Relaxed structures: Pnma BaBr2(001) on Pm-3m BaSnO3(100)

3 cells of BaBr2(001) on 7 of BaSnO3(100), with [1-10] along [012]; the film is strained by +1.6% and −4.0% in the plane and +1.3% along its normal. The learned potential PET-MAD placed the film on the substrate, for up to three pairs of terminations. DFT then relaxed up to 6 Å on each side of the interface, with the rest of the substrate held and the rest of the film rigid, and the same atoms of each slab alone.

The interface (59 Ba, 48 Br, 105 O and 35 Sn atoms), relaxed in r2SCAN+rVV10:
247
Lattice="4.1233 8.2465 0 -12.3698 4.1233 0 0 0 53.76" pbc="T T F"
O -2.065 2.06 7.196
O -10.311 6.183 7.196
O -6.188 6.183 7.196
O -2.065 6.183 7.196
O 2.059 6.183 7.196
O -6.188 10.307 7.196
O -2.065 10.307 7.196
Ba -12.368 4.122 7.32
Ba -8.245 4.122 7.32
Ba -4.122 4.122 7.32
Ba 0.001 4.122 7.32
Ba -8.245 8.245 7.32
Ba -4.122 8.245 7.32
Ba 0.001 8.245 7.32
Sn -2.063 2.059 9.235
Sn -10.309 6.183 9.235
Sn -6.186 6.183 9.235
Sn -2.063 6.183 9.235
Sn 2.061 6.183 9.235
Sn -6.186 10.306 9.235
Sn -2.063 10.306 9.235
O -4.123 2.06 9.256
O 0 2.06 9.256
O -10.308 4.122 9.257
O -6.185 4.122 9.257
O -2.061 4.122 9.257
O 2.062 4.122 9.257
O -8.246 6.183 9.256
O -4.123 6.183 9.256
O 0 6.183 9.256
O -6.184 8.245 9.257
O -2.061 8.245 9.257
O 2.062 8.245 9.257
O -8.246 10.306 9.256
O -4.123 10.306 9.256
O -6.186 2.062 11.306
O -2.063 2.062 11.306
Ba -8.249 4.12 11.335
Ba -4.126 4.12 11.335
Ba -0.003 4.12 11.335
O -10.309 6.185 11.306
O -6.186 6.185 11.306
O -2.063 6.185 11.306
O 2.061 6.185 11.306
Ba -8.249 8.244 11.335
Ba -4.126 8.244 11.335
Ba -0.003 8.244 11.335
Ba 4.121 8.244 11.335
O -6.186 10.309 11.306
Sn -6.185 2.062 13.369
O -4.123 2.062 13.369
Sn -2.062 2.062 13.369
O 0 2.062 13.369
O -10.308 4.123 13.369
O -6.185 4.123 13.369
O -2.062 4.123 13.369
O 2.062 4.123 13.369
Sn -10.308 6.185 13.369
O -8.246 6.185 13.369
Sn -6.185 6.185 13.369
O -4.123 6.185 13.369
Sn -2.062 6.185 13.369
O 0 6.185 13.369
Sn 2.062 6.185 13.369
O -6.185 8.246 13.369
O -2.062 8.246 13.369
O 2.062 8.246 13.369
O -8.246 10.308 13.369
Sn -6.185 10.308 13.369
O -4.123 10.308 13.369
Ba 0 0 15.431
O -6.185 2.062 15.431
O -2.062 2.062 15.431
Ba -8.246 4.123 15.431
Ba -4.123 4.123 15.431
Ba 0 4.123 15.431
O -10.308 6.185 15.431
O -6.185 6.185 15.431
O -2.062 6.185 15.431
O 2.062 6.185 15.431
Ba -8.246 8.246 15.431
Ba -4.123 8.246 15.431
Ba 0 8.246 15.431
O -6.185 10.308 15.431
Sn -6.185 2.062 17.492
O -4.123 2.062 17.492
Sn -2.062 2.062 17.492
O 0 2.062 17.492
O -10.308 4.123 17.492
O -6.185 4.123 17.492
O -2.062 4.123 17.492
O 2.062 4.123 17.492
Sn -10.308 6.185 17.492
O -8.246 6.185 17.492
Sn -6.185 6.185 17.492
O -4.123 6.185 17.492
Sn -2.062 6.185 17.492
O 0 6.185 17.492
Sn 2.062 6.185 17.492
O -6.185 8.246 17.492
O -2.062 8.246 17.492
O 2.062 8.246 17.492
O -8.246 10.308 17.492
Sn -6.185 10.308 17.492
O -4.123 10.308 17.492
Ba 0 0 19.554
O -6.185 2.062 19.554
O -2.062 2.062 19.554
Ba -8.246 4.123 19.554
Ba -4.123 4.123 19.554
Ba 0 4.123 19.554
O -10.308 6.185 19.554
O -6.185 6.185 19.554
O -2.062 6.185 19.554
O 2.062 6.185 19.554
Ba -8.246 8.246 19.554
Ba -4.123 8.246 19.554
Ba 0 8.246 19.554
O -6.185 10.308 19.554
O 0.003 2.038 21.639
Sn -6.18 2.071 21.62
O -4.118 2.075 21.573
Sn -2.062 2.057 21.607
O -10.294 4.115 21.633
O -6.212 4.126 21.586
O -2.033 4.117 21.617
O 2.041 4.13 21.623
Sn -10.303 6.183 21.608
O -8.242 6.208 21.59
Sn -6.183 6.182 21.589
O -4.131 6.171 21.569
Sn -2.069 6.187 21.613
Sn 2.066 6.19 21.614
O -6.179 8.245 21.614
O 2.062 8.245 21.601
O -2.064 8.257 21.629
O -8.247 10.297 21.564
Sn -6.194 10.303 21.619
O 0.003 6.203 21.664
O -4.13 10.303 21.677
O -6.186 6.161 23.648
O -2.189 6.174 23.648
O -2.13 2.017 23.68
O -6.081 2.148 23.683
Ba -8.24 4.114 23.688
Ba -4.112 4.115 23.681
Ba -0.013 4.113 23.677
O -10.222 6.196 23.655
O 2.214 6.215 23.696
Ba -8.249 8.24 23.656
Ba -4.124 8.244 23.687
Ba -0.01 8.282 23.683
O -6.327 10.271 23.704
Ba -8.246 12.367 23.693
O -0.008 6.184 25.388
O 0.02 2.039 25.542
O -2.059 8.265 25.491
O -4.12 10.314 25.479
O -10.375 4.131 25.638
O -2.167 4.159 25.643
Sn -6.168 6.151 25.649
Sn -2.028 2.095 25.713
Sn -10.317 6.156 25.684
Sn -2.035 6.233 25.689
Sn 1.989 6.176 25.716
O -10.157 8.207 25.732
Sn -6.132 10.34 25.739
Sn -2.093 10.269 25.744
O -6.092 4.11 25.848
O -4.161 6.105 25.819
O -8.206 6.203 25.794
O -6.286 8.225 25.792
O -4.099 2.139 25.923
O 2.173 8.274 25.935
O -8.279 10.329 26.102
Ba -8.152 8.159 27.711
Ba -4.125 4.067 27.851
Ba 3.703 8.096 28.237
Br -1.165 2.92 28.324
Br 1.353 5.927 28.29
Br -2.112 6.493 28.307
Br -5.914 10.389 28.409
Br -2.378 10.24 28.535
Br -10.164 5.907 28.554
Br -6.365 5.851 29.416
Br 1.008 9.266 30.367
Br -8.646 9.391 30.583
Ba -8.534 3.826 30.849
Ba 0.806 3.881 30.891
Ba -1.764 8.056 30.998
Br -11.75 4.671 31.486
Br -2.41 4.713 31.528
Br -4.875 8.81 31.57
Br -5.626 2.605 32.973
Br -8.375 6.729 32.973
Br 1.246 6.729 32.973
Ba -2.365 1.701 33.516
Ba -5.114 5.825 33.516
Ba -7.863 9.948 33.516
Br -9.219 3.329 33.999
Br 0.402 3.328 33.999
Br -2.347 7.452 33.999
Br -3.017 4.194 35.415
Br -5.766 8.318 35.415
Br 3.855 8.317 35.415
Ba -9.87 5.823 35.892
Ba -0.249 5.823 35.892
Ba -2.998 9.947 35.892
Br -6.609 4.919 36.44
Br -9.358 9.042 36.44
Br 0.263 9.042 36.44
Br -0.419 2.857 37.996
Br -3.168 6.98 37.996
Br -5.917 11.103 37.996
Ba -3.684 3.76 38.546
Ba -6.432 7.883 38.546
Ba 3.189 7.883 38.546
Br -9.197 6.253 39.023
Br 0.424 6.253 39.023
Br -2.325 10.376 39.023
Br -3.032 1.266 40.438
Br -5.781 5.389 40.438
Br -8.53 9.512 40.438
Ba -8.545 3.758 40.921
Ba 1.076 3.758 40.921
Ba -1.673 7.881 40.921
Br -11.807 4.663 41.466
Br -2.186 4.663 41.466
Br -4.935 8.786 41.466
Br -5.626 2.621 42.992
Br -8.375 6.744 42.992
Br 1.246 6.744 42.992
Ba -2.431 1.716 43.708
Ba -5.18 5.839 43.708
Ba -7.929 9.962 43.708
Br -9.295 3.294 43.983
Br 0.326 3.294 43.983
Br -2.423 7.418 43.983
Br -0.281 0.106 45.7
Br -3.03 4.229 45.7
Ba -9.865 5.864 45.718
Ba -0.244 5.864 45.718
Br -5.779 8.353 45.7
Ba -2.993 9.987 45.718
Br -6.942 4.795 46.519
Br -9.691 8.918 46.519
Br -0.07 8.918 46.519

The strained slab of Pnma BaBr2(001) alone (24 Ba and 48 Br atoms), relaxed in r2SCAN+rVV10:
72
Lattice="4.1233 8.2465 0 -12.3698 4.1233 0 0 0 32" pbc="T T F"
Br -0.756 2.74 6.697
Br -3.504 6.861 6.697
Br -6.257 10.985 6.696
Br -6.463 2.174 7.521
Ba -3.677 3.81 7.503
Br -9.21 6.299 7.517
Br 0.404 6.303 7.515
Ba -6.422 7.93 7.503
Ba 3.197 7.928 7.502
Br -3.101 1.237 9.237
Br -5.854 5.357 9.239
Br -8.608 9.478 9.238
Ba -8.62 3.789 9.511
Ba 0.998 3.783 9.499
Ba -1.742 7.914 9.516
Br -11.807 4.686 10.222
Br -2.187 4.692 10.224
Br -4.939 8.813 10.226
Br -5.616 2.602 11.758
Br -8.364 6.726 11.758
Br 1.256 6.726 11.758
Ba -2.354 1.698 12.3
Ba -5.103 5.822 12.3
Ba -7.852 9.945 12.3
Br -9.208 3.326 12.783
Br 0.413 3.325 12.783
Br -2.336 7.449 12.783
Br -3.006 4.191 14.199
Br -5.755 8.315 14.199
Br 3.866 8.315 14.199
Ba -9.859 5.82 14.677
Ba -0.238 5.82 14.677
Ba -2.987 9.944 14.677
Br -6.598 4.916 15.225
Br -9.347 9.039 15.225
Br 0.274 9.039 15.225
Br -0.409 2.854 16.781
Br -3.158 6.977 16.781
Br -5.906 11.1 16.781
Ba -3.673 3.757 17.33
Ba -6.422 7.88 17.33
Ba 3.199 7.88 17.33
Br -9.186 6.25 17.807
Br 0.435 6.25 17.807
Br -2.314 10.373 17.807
Br -3.022 1.263 19.223
Br -5.77 5.386 19.223
Br -8.519 9.509 19.223
Ba -8.534 3.755 19.705
Ba 1.087 3.755 19.705
Ba -1.662 7.878 19.705
Br -11.796 4.66 20.25
Br -2.175 4.66 20.25
Br -4.924 8.783 20.25
Br -5.615 2.618 21.776
Br -8.364 6.741 21.776
Br 1.257 6.741 21.776
Ba -2.421 1.713 22.492
Ba -5.169 5.836 22.492
Ba -7.918 9.959 22.492
Br -9.284 3.291 22.768
Br 0.336 3.291 22.768
Br -2.412 7.415 22.768
Br -0.271 0.103 24.484
Br -3.02 4.226 24.484
Ba -9.854 5.861 24.503
Ba -0.233 5.861 24.503
Br -5.768 8.35 24.484
Ba -2.982 9.984 24.503
Br -6.931 4.792 25.304
Br -9.68 8.915 25.304
Br -0.059 8.915 25.304

The interface (59 Ba, 48 Br, 105 O and 35 Sn atoms), relaxed in r2SCAN+rVV10:
247
Lattice="4.1233 8.2465 0 -12.3698 4.1233 0 0 0 53.76" pbc="T T F"
O -4.124 2.059 7.18
Sn -2.063 2.06 7.199
O -0.001 2.059 7.18
O -10.306 4.122 7.18
O -6.182 4.122 7.18
O -2.059 4.122 7.18
Sn -10.31 6.184 7.199
O -8.248 6.182 7.18
Sn -6.187 6.184 7.199
O -4.124 6.182 7.18
Sn -2.063 6.184 7.199
O -0.001 6.182 7.18
Sn 2.06 6.184 7.199
O -10.306 8.245 7.18
O -6.182 8.245 7.18
O -2.059 8.245 7.18
O 2.064 8.245 7.18
O -8.248 10.306 7.18
Sn -6.187 10.307 7.199
O -4.124 10.306 7.18
Sn -2.063 10.307 7.199
O -2.062 2.061 9.225
Ba -8.248 4.12 9.171
Ba -4.125 4.12 9.171
Ba -0.002 4.12 9.171
O -10.308 6.184 9.225
O -6.185 6.184 9.225
O -2.062 6.184 9.225
O 2.062 6.184 9.225
Ba -8.248 8.243 9.171
Ba -4.125 8.243 9.171
Ba -0.002 8.243 9.171
Ba 4.122 8.243 9.171
O -6.185 10.307 9.225
O -2.062 10.307 9.225
O -4.122 2.061 11.281
Sn -2.061 2.06 11.287
O 0.001 2.061 11.281
O -10.306 4.122 11.282
O -6.183 4.122 11.282
O -2.059 4.122 11.282
Sn -10.308 6.183 11.287
O -8.246 6.184 11.281
Sn -6.184 6.183 11.287
O -4.123 6.184 11.281
Sn -2.061 6.183 11.287
O 0.001 6.184 11.281
Sn 2.062 6.183 11.287
O -10.306 8.245 11.282
O -6.183 8.245 11.282
O -2.059 8.245 11.282
O 2.064 8.245 11.282
O -8.246 10.308 11.281
Sn -6.184 10.306 11.287
O -4.122 10.308 11.281
Sn -2.061 10.306 11.287
Ba 0 0 13.342
O -6.185 2.062 13.342
O -2.062 2.062 13.342
Ba -8.246 4.123 13.342
Ba -4.123 4.123 13.342
Ba 0 4.123 13.342
O -10.308 6.185 13.342
O -6.185 6.185 13.342
O -2.062 6.185 13.342
O 2.062 6.185 13.342
Ba -8.246 8.246 13.342
Ba -4.123 8.246 13.342
Ba 0 8.246 13.342
O -6.185 10.308 13.342
Sn -6.185 2.062 15.403
O -4.123 2.062 15.403
Sn -2.062 2.062 15.403
O 0 2.062 15.403
O -10.308 4.123 15.403
O -6.185 4.123 15.403
O -2.062 4.123 15.403
O 2.062 4.123 15.403
Sn -10.308 6.185 15.403
O -8.246 6.185 15.403
Sn -6.185 6.185 15.403
O -4.123 6.185 15.403
Sn -2.062 6.185 15.403
O 0 6.185 15.403
Sn 2.062 6.185 15.403
O -6.185 8.246 15.403
O -2.062 8.246 15.403
O 2.062 8.246 15.403
O -8.246 10.308 15.403
Sn -6.185 10.308 15.403
O -4.123 10.308 15.403
Ba 0 0 17.465
O -6.185 2.062 17.465
O -2.062 2.062 17.465
Ba -8.246 4.123 17.465
Ba -4.123 4.123 17.465
Ba 0 4.123 17.465
O -10.308 6.185 17.465
O -6.185 6.185 17.465
O -2.062 6.185 17.465
O 2.062 6.185 17.465
Ba -8.246 8.246 17.465
Ba -4.123 8.246 17.465
Ba 0 8.246 17.465
O -6.185 10.308 17.465
Sn -6.185 2.062 19.526
O -4.123 2.062 19.526
Sn -2.062 2.062 19.526
O 0 2.062 19.526
O -10.308 4.123 19.526
O -6.185 4.123 19.526
O -2.062 4.123 19.526
O 2.062 4.123 19.526
Sn -10.308 6.185 19.526
O -8.246 6.185 19.526
Sn -6.185 6.185 19.526
O -4.123 6.185 19.526
Sn -2.062 6.185 19.526
O 0 6.185 19.526
Sn 2.062 6.185 19.526
O -6.185 8.246 19.526
O -2.062 8.246 19.526
O 2.062 8.246 19.526
O -8.246 10.308 19.526
Sn -6.185 10.308 19.526
O -4.123 10.308 19.526
Ba -8.247 8.237 21.548
O -2.063 2.014 21.571
O -6.202 2.088 21.603
Ba -8.227 4.12 21.567
Ba -4.146 4.126 21.56
Ba 0.01 4.135 21.558
O -6.164 6.147 21.605
O -10.312 6.207 21.57
O -2.086 6.234 21.587
O 2.07 6.197 21.586
Ba -4.122 8.245 21.583
Ba -0.007 8.25 21.55
O -6.17 10.286 21.59
Ba -8.25 12.359 21.57
O -2.054 4.14 23.51
O -4.134 2.032 23.585
O 0.004 2.04 23.605
Sn -2.055 2.055 23.608
O -10.293 4.123 23.576
O 2.047 4.137 23.613
Sn -10.312 6.186 23.626
O -8.249 6.17 23.569
Sn -2.06 6.198 23.644
O 0.019 6.208 23.616
O -6.19 8.23 23.635
O -8.264 10.307 23.649
Sn -6.18 10.304 23.637
Sn -6.167 2.056 23.724
Sn -6.216 6.171 23.718
O -4.16 6.192 23.711
Sn 2.062 6.179 23.682
O 2.07 8.224 23.694
O -2.07 8.26 23.663
O -4.083 10.3 23.707
O -6.185 4.111 23.759
Ba -3.987 4.134 25.504
Ba 0.054 8.195 25.504
Ba -8.271 8.269 25.461
O -2.098 2.177 25.591
Ba -8.396 4.074 25.583
Ba -0.093 4.05 25.572
O -10.275 6.177 25.644
O -2.012 6.165 25.649
O -6.161 10.36 25.625
Ba -12.271 4.169 25.683
Ba -4.16 8.218 25.655
O 2.017 6.124 25.836
O -6.398 6.247 25.828
O -1.895 10.234 25.885
Br -1.958 0.856 28.325
Br -7.356 9.335 28.372
Ba -5.237 1.838 28.51
Br -4.402 4.884 28.524
Ba 1.943 5.993 28.561
Ba -7.258 6.203 28.585
Br -10.218 4.463 28.66
Br -0.774 4.322 28.839
Br -3.79 8.423 28.966
Br -7.098 3.536 30.442
Br -9.74 7.558 30.447
Br -0.249 7.613 30.408
Ba -0.135 1.872 30.867
Ba -2.821 5.963 31.029
Ba -5.703 10.266 30.958
Br 3.432 6.93 31.53
Br -3.421 2.73 31.553
Br -6.114 6.939 31.588
Br -9.584 4.865 33.029
Br 0.037 4.865 33.029
Br -2.712 8.989 33.029
Ba -6.323 3.962 33.572
Ba -9.072 8.085 33.572
Ba 0.549 8.085 33.572
Br -0.807 1.466 34.055
Br -3.556 5.589 34.055
Br -6.305 9.712 34.055
Br -4.226 2.331 35.471
Br -6.975 6.455 35.471
Br 2.646 6.455 35.471
Ba -11.079 3.96 35.948
Ba -1.458 3.96 35.948
Ba -4.207 8.084 35.948
Br -7.818 3.056 36.496
Br -10.567 7.179 36.496
Br -0.946 7.179 36.496
Br -1.629 0.994 38.052
Br -4.377 5.117 38.052
Br -7.126 9.24 38.052
Ba -4.893 1.897 38.602
Ba -7.641 6.02 38.602
Ba 1.979 6.02 38.602
Br -10.406 4.39 39.079
Br -0.785 4.39 39.079
Br -3.534 8.513 39.079
Br -6.99 3.526 40.494
Br -9.739 7.649 40.494
Br -0.118 7.649 40.494
Ba -0.133 1.895 40.977
Ba -2.882 6.018 40.977
Ba -5.631 10.141 40.977
Br -3.395 2.8 41.522
Br -6.144 6.923 41.522
Br -8.893 11.047 41.522
Br -9.584 4.881 43.047
Br 0.037 4.881 43.047
Br -2.712 9.004 43.047
Ba -6.389 3.976 43.764
Ba -9.138 8.099 43.764
Ba 0.483 8.099 43.764
Br -0.883 1.431 44.039
Br -3.632 5.555 44.039
Br -6.381 9.678 44.039
Br -4.239 2.366 45.756
Ba -11.074 4.001 45.774
Ba -1.453 4.001 45.774
Br -6.988 6.49 45.756
Br 2.633 6.49 45.756
Ba -4.202 8.124 45.774
Br -8.151 2.932 46.575
Br -10.9 7.055 46.575
Br -1.279 7.055 46.575
